Relaxed structures from a DFT study of a neutral P atom on Si's site in clean Si(001)-2×1, with its top two layers of Ge

They can include metastable forms and reference structures, such as a clean host or a free molecule. Learned potentials proposed many of the starting structures, and made any amorphous part.

A slab (Ge32H32PSi191, net moment 1 μB), relaxed in r2SCAN+rVV10 with the first 64 atoms held:
256
Lattice="15.3748 0 0 0 15.3748 0 0 0 32.5" pbc="T T F"
H 1.133 1.922 6
H 2.711 1.922 6
H 4.977 1.922 6
H 6.554 1.922 6
H 8.82 1.922 6
H 10.398 1.922 6
H 12.664 1.922 6
H 14.242 1.922 6
H 1.133 5.766 6
H 2.711 5.766 6
H 4.977 5.766 6
H 6.554 5.766 6
H 8.82 5.766 6
H 10.398 5.766 6
H 12.664 5.766 6
H 14.242 5.766 6
H 1.133 9.609 6
H 2.711 9.609 6
H 4.977 9.609 6
H 6.554 9.609 6
H 8.82 9.609 6
H 10.398 9.609 6
H 12.664 9.609 6
H 14.242 9.609 6
H 1.133 13.453 6
H 2.711 13.453 6
H 4.977 13.453 6
H 6.554 13.453 6
H 8.82 13.453 6
H 10.398 13.453 6
H 12.664 13.453 6
H 14.242 13.453 6
Si 0 1.922 6.968
Si 3.844 1.922 6.968
Si 7.687 1.922 6.968
Si 11.531 1.922 6.968
Si 0 5.766 6.968
Si 3.844 5.766 6.968
Si 7.687 5.766 6.968
Si 11.531 5.766 6.968
Si 0 9.609 6.968
Si 3.844 9.609 6.968
Si 7.687 9.609 6.968
Si 11.531 9.609 6.968
Si 0 13.453 6.968
Si 3.844 13.453 6.968
Si 7.687 13.453 6.968
Si 11.531 13.453 6.968
Si 0 0 8.327
Si 3.844 0 8.327
Si 7.687 0 8.327
Si 11.531 0 8.327
Si 0 3.844 8.327
Si 3.844 3.844 8.327
Si 7.687 3.844 8.327
Si 11.531 3.844 8.327
Si 0 7.687 8.327
Si 3.844 7.687 8.327
Si 7.687 7.687 8.327
Si 11.531 7.687 8.327
Si 0 11.531 8.327
Si 3.844 11.531 8.327
Si 7.687 11.531 8.327
Si 11.531 11.531 8.327
Si 1.922 0 9.682
Si 5.766 0 9.687
Si 9.609 0 9.681
Si 13.453 -0.001 9.687
Si 1.922 3.843 9.682
Si 5.765 3.843 9.687
Si 9.609 3.843 9.682
Si 13.453 3.843 9.687
Si 1.922 7.688 9.682
Si 5.766 7.688 9.687
Si 9.609 7.688 9.682
Si 13.453 7.688 9.687
Si 1.922 11.531 9.681
Si 5.765 11.532 9.687
Si 9.609 11.531 9.682
Si 13.453 11.532 9.687
Si 1.922 1.922 11.038
Si 5.766 1.921 11.047
Si 9.61 1.921 11.038
Si 13.453 1.921 11.046
Si 1.921 5.766 11.038
Si 5.766 5.766 11.047
Si 9.61 5.766 11.038
Si 13.453 5.766 11.047
Si 1.921 9.61 11.038
Si 5.765 9.61 11.047
Si 9.609 9.61 11.038
Si 13.453 9.61 11.046
Si 1.922 13.453 11.038
Si 5.766 13.453 11.048
Si 9.609 13.453 11.038
Si 13.453 13.453 11.05
Si 0.005 1.921 12.401
Si 3.838 1.921 12.401
Si 7.693 1.921 12.401
Si 11.526 1.92 12.401
Si 0.005 5.765 12.401
Si 3.838 5.766 12.401
Si 7.693 5.765 12.401
Si 11.526 5.766 12.401
Si 0.005 9.611 12.401
Si 3.838 9.61 12.401
Si 7.693 9.61 12.401
Si 11.526 9.61 12.401
Si 0.008 13.452 12.403
Si 3.838 13.453 12.402
Si 7.693 13.453 12.402
Si 11.523 13.453 12.403
Si 0.008 0 13.762
Si 3.833 0 13.762
Si 7.695 -0.001 13.761
Si 11.52 0.001 13.763
Si 0.009 3.842 13.759
Si 3.837 3.843 13.758
Si 7.699 3.843 13.759
Si 11.526 3.843 13.758
Si 0.005 7.689 13.758
Si 3.832 7.688 13.759
Si 7.694 7.688 13.758
Si 11.522 7.689 13.759
Si 0.011 11.53 13.763
Si 3.836 11.532 13.761
Si 7.698 11.531 13.762
Si 11.523 11.531 13.762
Si 1.921 0.002 15.141
Si 9.606 0.001 15.141
Si 1.924 3.842 15.135
Si 5.768 3.842 15.098
Si 9.614 3.841 15.135
Si 13.455 3.842 15.101
Si 1.917 7.69 15.135
Si 5.763 7.689 15.098
Si 9.607 7.689 15.135
Si 13.451 7.689 15.101
Si 1.925 11.53 15.141
Si 5.767 11.533 15.101
Si 9.61 11.529 15.141
Si 13.454 11.534 15.102
Si 5.764 15.373 15.101
Si 13.452 15.371 15.102
Si 5.766 5.766 16.446
Si 1.925 1.926 16.509
Si 5.767 1.921 16.451
Si 9.611 1.924 16.507
Si 13.456 1.918 16.451
Si 1.914 5.766 16.497
Si 9.617 5.765 16.497
Si 13.453 5.766 16.45
Si 1.92 9.607 16.508
Si 5.764 9.61 16.452
Si 9.606 9.605 16.509
Si 13.45 9.613 16.451
Si 1.918 13.453 16.506
Si 5.766 13.453 16.455
Si 9.613 13.452 16.506
Si 13.453 13.453 16.459
Si 3.878 1.919 17.842
Si 7.658 1.921 17.84
Si 11.563 1.913 17.836
Si 15.349 1.92 17.839
Si 3.865 5.769 17.822
Si 7.666 5.762 17.822
Si 11.56 5.769 17.837
Si 15.346 5.762 17.837
Si 3.873 9.611 17.84
Si 7.653 9.613 17.842
Si 11.557 9.611 17.839
Si 15.342 9.618 17.836
Si 7.664 13.449 17.836
Si 3.867 13.457 17.836
Si 11.558 13.455 17.845
Si 15.347 13.451 17.846
Si 3.891 -0.001 19.204
Si 11.586 0 19.211
Si 15.349 0.001 19.2
Si 11.575 3.839 19.181
Si 15.323 3.84 19.201
Si 3.865 3.857 19.185
Si 7.655 3.853 19.196
Si 3.875 7.678 19.196
Si 7.666 7.675 19.185
Si 11.583 7.691 19.201
Si 15.33 7.692 19.181
Si 3.862 11.535 19.192
Si 7.64 11.532 19.205
Si 11.557 11.53 19.2
Si 15.32 11.531 19.211
Si 7.669 15.371 19.192
Si 1.932 0.001 20.489
Si 1.914 3.832 20.473
Si 9.622 3.828 20.463
Si 1.909 7.704 20.463
Si 9.617 7.7 20.473
Si 1.909 11.536 20.486
Si 9.599 11.53 20.488
Si 9.622 15.37 20.486
Si 5.791 0.004 20.622
Si 13.477 0.004 20.647
Si 13.436 3.844 20.641
Si 5.751 3.853 20.618
Si 5.78 7.678 20.618
Si 13.469 7.687 20.641
Si 5.74 11.527 20.622
Si 13.428 11.527 20.647
Si 1.932 1.923 21.821
Si 9.624 1.921 21.81
Si 1.91 5.773 21.76
Si 9.62 5.759 21.76
Si 1.907 9.611 21.81
Si 9.599 9.609 21.821
Si 1.92 13.455 21.823
Si 9.61 13.451 21.822
Si 5.776 1.927 22.013
Si 13.46 1.928 22.03
P 5.765 5.766 21.962
Si 13.453 5.765 22.02
Si 5.755 9.605 22.013
Si 13.447 9.603 22.03
Si 5.765 13.453 22.014
Si 13.453 13.452 22.022
Ge 3.808 1.757 23.346
Ge 7.756 2.048 23.333
Ge 0.083 5.64 23.338
Ge 7.762 5.625 23.287
Ge 3.769 5.907 23.287
Ge 11.447 5.89 23.337
Ge 3.775 9.483 23.333
Ge 7.723 9.774 23.346
Ge 11.474 1.785 23.364
Ge 0.073 2.066 23.362
Ge 11.458 9.464 23.362
Ge 0.058 9.745 23.363
Ge 0.056 13.318 23.361
Ge 7.742 13.319 23.353
Ge 3.789 13.586 23.354
Ge 11.475 13.585 23.36
Ge 0.975 0 24.192
Ge 2.93 3.823 24.164
Ge 10.536 3.84 24.195
Ge 0.994 7.689 24.197
Ge 8.6 7.708 24.165
Ge 2.869 11.535 24.192
Ge 10.554 11.53 24.191
Ge 8.661 15.371 24.193
Ge 8.141 3.842 25.014
Ge 0.576 3.864 25.031
Ge 3.39 7.689 25.015
Ge 10.954 7.666 25.031
Ge 0.514 11.532 25.045
Ge 8.192 11.54 25.043
Ge 3.339 15.366 25.044
Ge 11.017 15.372 25.044

A slab (Ge32H32PSi191, net moment 1 μB), relaxed in r2SCAN+rVV10 with the first 64 atoms held:
256
Lattice="15.3748 0 0 0 15.3748 0 0 0 32.5" pbc="T T F"
H 1.133 1.922 6
H 2.711 1.922 6
H 4.977 1.922 6
H 6.554 1.922 6
H 8.82 1.922 6
H 10.398 1.922 6
H 12.664 1.922 6
H 14.242 1.922 6
H 1.133 5.766 6
H 2.711 5.766 6
H 4.977 5.766 6
H 6.554 5.766 6
H 8.82 5.766 6
H 10.398 5.766 6
H 12.664 5.766 6
H 14.242 5.766 6
H 1.133 9.609 6
H 2.711 9.609 6
H 4.977 9.609 6
H 6.554 9.609 6
H 8.82 9.609 6
H 10.398 9.609 6
H 12.664 9.609 6
H 14.242 9.609 6
H 1.133 13.453 6
H 2.711 13.453 6
H 4.977 13.453 6
H 6.554 13.453 6
H 8.82 13.453 6
H 10.398 13.453 6
H 12.664 13.453 6
H 14.242 13.453 6
Si 0 1.922 6.968
Si 3.844 1.922 6.968
Si 7.687 1.922 6.968
Si 11.531 1.922 6.968
Si 0 5.766 6.968
Si 3.844 5.766 6.968
Si 7.687 5.766 6.968
Si 11.531 5.766 6.968
Si 0 9.609 6.968
Si 3.844 9.609 6.968
Si 7.687 9.609 6.968
Si 11.531 9.609 6.968
Si 0 13.453 6.968
Si 3.844 13.453 6.968
Si 7.687 13.453 6.968
Si 11.531 13.453 6.968
Si 0 0 8.327
Si 3.844 0 8.327
Si 7.687 0 8.327
Si 11.531 0 8.327
Si 0 3.844 8.327
Si 3.844 3.844 8.327
Si 7.687 3.844 8.327
Si 11.531 3.844 8.327
Si 0 7.687 8.327
Si 3.844 7.687 8.327
Si 7.687 7.687 8.327
Si 11.531 7.687 8.327
Si 0 11.531 8.327
Si 3.844 11.531 8.327
Si 7.687 11.531 8.327
Si 11.531 11.531 8.327
Si 1.922 0 9.681
Si 5.765 0 9.687
Si 9.609 0 9.682
Si 13.453 -0.001 9.687
Si 1.922 3.844 9.682
Si 5.766 3.843 9.687
Si 9.609 3.843 9.682
Si 13.453 3.843 9.687
Si 1.922 7.688 9.682
Si 5.765 7.688 9.687
Si 9.609 7.688 9.682
Si 13.453 7.688 9.687
Si 1.922 11.531 9.682
Si 5.766 11.531 9.687
Si 9.609 11.531 9.681
Si 13.453 11.532 9.687
Si 1.922 1.921 11.038
Si 5.765 1.921 11.047
Si 9.61 1.921 11.038
Si 13.453 1.921 11.047
Si 1.921 5.766 11.038
Si 5.766 5.766 11.047
Si 9.61 5.766 11.038
Si 13.453 5.766 11.047
Si 1.922 9.61 11.038
Si 5.766 9.61 11.047
Si 9.61 9.61 11.038
Si 13.453 9.61 11.047
Si 1.922 13.453 11.038
Si 5.766 13.453 11.048
Si 9.609 13.453 11.038
Si 13.453 13.453 11.05
Si 0.005 1.92 12.401
Si 3.838 1.921 12.401
Si 7.693 1.92 12.401
Si 11.526 1.921 12.401
Si 0.005 5.765 12.401
Si 3.838 5.766 12.401
Si 7.693 5.765 12.4
Si 11.526 5.766 12.401
Si 0.005 9.61 12.401
Si 3.838 9.611 12.401
Si 7.693 9.61 12.401
Si 11.526 9.611 12.401
Si 0.008 13.453 12.403
Si 3.838 13.453 12.402
Si 7.693 13.453 12.402
Si 11.524 13.453 12.403
Si 0.011 0 13.763
Si 3.836 0 13.761
Si 7.698 -0.001 13.762
Si 11.523 0.001 13.762
Si 0.005 3.842 13.758
Si 3.832 3.843 13.759
Si 7.694 3.843 13.758
Si 11.522 3.843 13.759
Si 0.009 7.688 13.759
Si 3.837 7.688 13.758
Si 7.699 7.688 13.759
Si 11.526 7.689 13.758
Si 0.008 11.53 13.762
Si 3.833 11.532 13.762
Si 7.695 11.531 13.761
Si 11.52 11.531 13.763
Si 1.925 0.001 15.141
Si 9.61 0.001 15.141
Si 1.917 3.842 15.135
Si 5.763 3.842 15.098
Si 9.607 3.842 15.135
Si 13.451 3.842 15.102
Si 1.924 7.689 15.135
Si 5.768 7.69 15.098
Si 9.614 7.689 15.135
Si 13.455 7.689 15.102
Si 1.921 11.529 15.141
Si 5.764 11.533 15.101
Si 9.606 11.53 15.141
Si 13.452 11.534 15.102
Si 5.767 15.373 15.101
Si 13.454 15.372 15.102
Si 5.766 5.766 16.446
Si 1.919 1.924 16.508
Si 5.763 1.921 16.451
Si 9.606 1.925 16.509
Si 13.449 1.918 16.45
Si 1.914 5.765 16.496
Si 9.617 5.765 16.496
Si 13.453 5.766 16.451
Si 1.925 9.606 16.509
Si 5.768 9.611 16.451
Si 9.611 9.607 16.508
Si 13.457 9.613 16.451
Si 1.918 13.452 16.506
Si 5.766 13.453 16.456
Si 9.613 13.453 16.506
Si 13.453 13.453 16.459
Si 3.873 1.921 17.84
Si 7.652 1.918 17.842
Si 11.557 1.92 17.839
Si 15.342 1.913 17.836
Si 3.865 5.762 17.822
Si 7.666 5.769 17.822
Si 11.56 5.761 17.837
Si 15.346 5.77 17.837
Si 3.879 9.613 17.841
Si 7.658 9.61 17.84
Si 11.564 9.618 17.836
Si 15.349 9.61 17.839
Si 3.867 13.449 17.835
Si 7.664 13.456 17.836
Si 11.558 13.452 17.845
Si 15.348 13.454 17.845
Si 11.556 0.001 19.2
Si 15.32 0 19.211
Si 11.582 3.839 19.201
Si 15.33 3.84 19.181
Si 3.875 3.853 19.195
Si 7.666 3.856 19.185
Si 3.865 7.675 19.186
Si 7.656 7.678 19.196
Si 11.576 7.692 19.181
Si 15.324 7.691 19.201
Si 3.891 11.533 19.204
Si 7.669 11.535 19.192
Si 11.586 11.531 19.21
Si 15.35 11.53 19.2
Si 3.862 15.371 19.191
Si 7.64 15.373 19.205
Si 9.599 0 20.489
Si 1.908 3.829 20.462
Si 9.617 3.831 20.474
Si 1.914 7.701 20.475
Si 9.622 7.703 20.463
Si 1.932 11.532 20.488
Si 9.623 11.536 20.486
Si 1.909 15.371 20.486
Si 5.74 0.003 20.621
Si 13.428 0.004 20.647
Si 13.469 3.844 20.641
Si 5.779 3.853 20.618
Si 5.751 7.679 20.618
Si 13.437 7.687 20.641
Si 5.791 11.527 20.621
Si 13.477 11.527 20.647
Si 1.905 1.923 21.81
Si 9.597 1.922 21.823
Si 1.911 5.759 21.759
Si 9.619 5.772 21.759
Si 1.933 9.61 21.823
Si 9.625 9.61 21.811
Si 1.921 13.452 21.821
Si 9.61 13.454 21.821
Si 5.753 1.926 22.013
Si 13.445 1.928 22.03
P 5.765 5.765 21.96
Si 13.453 5.765 22.02
Si 5.776 9.605 22.013
Si 13.46 9.602 22.03
Si 5.765 13.453 22.014
Si 13.453 13.452 22.022
Ge 7.721 1.756 23.346
Ge 3.773 2.049 23.332
Ge 3.771 5.625 23.287
Ge 11.447 5.644 23.337
Ge 0.084 5.886 23.337
Ge 7.76 5.904 23.287
Ge 7.756 9.481 23.332
Ge 3.809 9.775 23.347
Ge 0.056 1.781 23.362
Ge 11.457 2.071 23.362
Ge 0.073 9.46 23.363
Ge 11.474 9.749 23.363
Ge 3.79 13.32 23.355
Ge 11.476 13.322 23.36
Ge 0.057 13.581 23.359
Ge 7.741 13.584 23.354
Ge 10.554 0.004 24.189
Ge 0.994 3.835 24.198
Ge 8.597 3.821 24.168
Ge 2.932 7.708 24.165
Ge 10.535 7.694 24.194
Ge 0.976 11.525 24.192
Ge 8.662 11.532 24.192
Ge 2.868 15.372 24.191
Ge 3.391 3.843 25.015
Ge 10.952 3.869 25.031
Ge 0.577 7.661 25.03
Ge 8.14 7.687 25.013
Ge 3.339 11.541 25.044
Ge 11.017 11.536 25.044
Ge 0.513 15.368 25.042
Ge 8.191 15.364 25.042

A slab (Ge32H32PSi191, net moment 1 μB), relaxed in r2SCAN+rVV10 with the first 64 atoms held:
256
Lattice="15.3748 0 0 0 15.3748 0 0 0 32.5" pbc="T T F"
H 1.133 1.922 6
H 2.711 1.922 6
H 4.977 1.922 6
H 6.554 1.922 6
H 8.82 1.922 6
H 10.398 1.922 6
H 12.664 1.922 6
H 14.242 1.922 6
H 1.133 5.766 6
H 2.711 5.766 6
H 4.977 5.766 6
H 6.554 5.766 6
H 8.82 5.766 6
H 10.398 5.766 6
H 12.664 5.766 6
H 14.242 5.766 6
H 1.133 9.609 6
H 2.711 9.609 6
H 4.977 9.609 6
H 6.554 9.609 6
H 8.82 9.609 6
H 10.398 9.609 6
H 12.664 9.609 6
H 14.242 9.609 6
H 1.133 13.453 6
H 2.711 13.453 6
H 4.977 13.453 6
H 6.554 13.453 6
H 8.82 13.453 6
H 10.398 13.453 6
H 12.664 13.453 6
H 14.242 13.453 6
Si 0 1.922 6.968
Si 3.844 1.922 6.968
Si 7.687 1.922 6.968
Si 11.531 1.922 6.968
Si 0 5.766 6.968
Si 3.844 5.766 6.968
Si 7.687 5.766 6.968
Si 11.531 5.766 6.968
Si 0 9.609 6.968
Si 3.844 9.609 6.968
Si 7.687 9.609 6.968
Si 11.531 9.609 6.968
Si 0 13.453 6.968
Si 3.844 13.453 6.968
Si 7.687 13.453 6.968
Si 11.531 13.453 6.968
Si 0 0 8.327
Si 3.844 0 8.327
Si 7.687 0 8.327
Si 11.531 0 8.327
Si 0 3.844 8.327
Si 3.844 3.844 8.327
Si 7.687 3.844 8.327
Si 11.531 3.844 8.327
Si 0 7.687 8.327
Si 3.844 7.687 8.327
Si 7.687 7.687 8.327
Si 11.531 7.687 8.327
Si 0 11.531 8.327
Si 3.844 11.531 8.327
Si 7.687 11.531 8.327
Si 11.531 11.531 8.327
Si 1.922 -0.001 9.683
Si 5.766 0 9.686
Si 9.609 0 9.682
Si 13.453 0 9.686
Si 1.922 3.843 9.682
Si 5.766 3.844 9.686
Si 9.609 3.843 9.682
Si 13.453 3.844 9.686
Si 1.922 7.688 9.683
Si 5.766 7.688 9.686
Si 9.609 7.688 9.682
Si 13.453 7.688 9.686
Si 1.922 11.532 9.683
Si 5.766 11.531 9.686
Si 9.609 11.531 9.682
Si 13.453 11.531 9.686
Si 1.922 1.921 11.039
Si 5.766 1.922 11.046
Si 9.609 1.921 11.038
Si 13.453 1.921 11.046
Si 1.922 5.766 11.039
Si 5.765 5.766 11.046
Si 9.609 5.766 11.038
Si 13.453 5.766 11.046
Si 1.922 9.61 11.039
Si 5.765 9.61 11.046
Si 9.609 9.61 11.038
Si 13.453 9.61 11.046
Si 1.922 13.453 11.041
Si 5.766 13.453 11.046
Si 9.609 13.453 11.039
Si 13.453 13.453 11.046
Si 0.005 1.92 12.402
Si 3.84 1.921 12.401
Si 7.693 1.921 12.401
Si 11.526 1.921 12.401
Si 0.005 5.765 12.401
Si 3.839 5.766 12.401
Si 7.692 5.765 12.4
Si 11.526 5.766 12.4
Si 0.004 9.61 12.401
Si 3.839 9.611 12.402
Si 7.692 9.61 12.401
Si 11.526 9.61 12.401
Si 0.003 13.452 12.403
Si 3.841 13.454 12.403
Si 7.692 13.453 12.401
Si 11.526 13.453 12.401
Si 0.005 -0.001 13.761
Si 3.838 0.001 13.763
Si 7.694 -0.001 13.761
Si 11.521 0 13.761
Si 0.01 3.842 13.76
Si 3.838 3.843 13.758
Si 7.698 3.843 13.759
Si 11.527 3.843 13.758
Si 0.005 7.688 13.759
Si 3.833 7.689 13.76
Si 7.692 7.688 13.758
Si 11.521 7.688 13.759
Si 0.006 11.53 13.763
Si 3.839 11.533 13.761
Si 7.697 11.531 13.761
Si 11.525 11.532 13.761
Si 5.768 0.001 15.109
Si 1.926 3.842 15.134
Si 5.769 3.842 15.101
Si 9.613 3.842 15.133
Si 13.455 3.841 15.102
Si 1.918 7.689 15.134
Si 5.763 7.69 15.102
Si 9.605 7.689 15.133
Si 13.45 7.689 15.101
Si 1.923 11.533 15.133
Si 5.769 11.534 15.106
Si 9.612 11.533 15.136
Si 13.45 11.53 15.109
Si 1.92 15.373 15.133
Si 9.607 15.372 15.136
Si 13.449 15.372 15.106
Si 5.762 5.765 16.449
Si 13.457 5.766 16.449
Si 1.925 1.919 16.497
Si 5.772 1.926 16.461
Si 9.612 1.92 16.499
Si 13.455 1.921 16.457
Si 1.922 5.765 16.499
Si 9.609 5.765 16.496
Si 1.919 9.612 16.497
Si 5.764 9.611 16.457
Si 9.606 9.61 16.5
Si 13.447 9.605 16.461
Si 1.922 13.453 16.502
Si 5.77 13.454 16.462
Si 9.609 13.453 16.506
Si 13.449 13.452 16.462
Si 3.869 1.918 17.836
Si 7.674 1.924 17.844
Si 11.555 1.911 17.838
Si 15.356 1.918 17.834
Si 3.867 5.769 17.834
Si 7.661 5.761 17.828
Si 11.557 5.769 17.828
Si 15.351 5.762 17.835
Si 3.862 9.614 17.834
Si 7.664 9.62 17.838
Si 11.544 9.607 17.844
Si 15.349 9.613 17.836
Si 3.868 13.455 17.837
Si 7.668 13.452 17.848
Si 11.551 13.453 17.848
Si 15.35 13.451 17.838
Si 3.897 -0.001 19.2
Si 7.672 0.004 19.203
Si 11.579 -0.001 19.214
Si 3.87 3.844 19.185
Si 11.576 3.846 19.178
Si 15.336 3.838 19.193
Si 7.643 3.851 19.205
Si 3.883 7.693 19.192
Si 7.642 7.685 19.177
Si 11.576 7.679 19.205
Si 15.349 7.688 19.185
Si 3.865 11.534 19.194
Si 7.64 11.531 19.214
Si 11.546 11.527 19.203
Si 15.322 11.532 19.201
Si 15.353 15.373 19.194
Si 1.936 0 20.479
Si 9.624 0.018 20.503
Si 1.917 3.845 20.479
Si 9.624 3.847 20.469
Si 1.927 7.688 20.479
Si 9.594 7.683 20.469
Si 1.908 11.534 20.48
Si 9.594 11.512 20.504
Si 5.789 0 20.631
Si 5.743 3.835 20.625
Si 13.445 3.833 20.619
Si 5.774 7.698 20.619
Si 13.475 7.696 20.625
Si 5.74 11.533 20.636
Si 13.429 11.531 20.631
Si 13.479 15.372 20.636
P 9.609 5.765 21.717
Si 1.929 1.923 21.809
Si 1.922 5.767 21.814
Si 1.915 9.611 21.809
Si 1.921 13.454 21.815
Si 9.609 13.453 21.825
Si 9.63 1.949 21.857
Si 9.59 9.581 21.857
Si 5.768 1.917 22.011
Si 13.461 1.92 22.013
Si 5.773 5.77 21.974
Si 13.445 5.761 21.974
Si 5.758 9.61 22.013
Si 13.45 9.614 22.012
Si 13.452 13.45 22.015
Si 5.766 13.456 22.015
Ge 0.066 2.058 23.347
Ge 7.797 5.673 23.271
Ge 11.421 5.859 23.272
Ge 3.779 9.47 23.348
Ge 3.793 1.783 23.352
Ge 11.506 1.763 23.383
Ge 7.739 2.063 23.357
Ge 0.039 5.627 23.351
Ge 3.804 5.901 23.35
Ge 11.48 9.468 23.358
Ge 0.052 9.745 23.351
Ge 7.712 9.767 23.382
Ge 0.054 13.313 23.355
Ge 7.741 13.33 23.356
Ge 3.788 13.59 23.354
Ge 11.477 13.575 23.357
Ge 8.664 0.008 24.184
Ge 2.884 3.843 24.187
Ge 10.557 3.801 24.205
Ge 0.96 7.684 24.188
Ge 8.661 7.73 24.206
Ge 2.871 11.531 24.188
Ge 10.553 11.523 24.183
Ge 0.972 15.371 24.189
Ge 3.337 0 25.04
Ge 0.516 3.842 25.036
Ge 8.199 3.901 24.986
Ge 11.019 7.63 24.987
Ge 3.329 7.685 25.036
Ge 0.508 11.528 25.04
Ge 8.202 11.554 25.043
Ge 11.017 15.351 25.044
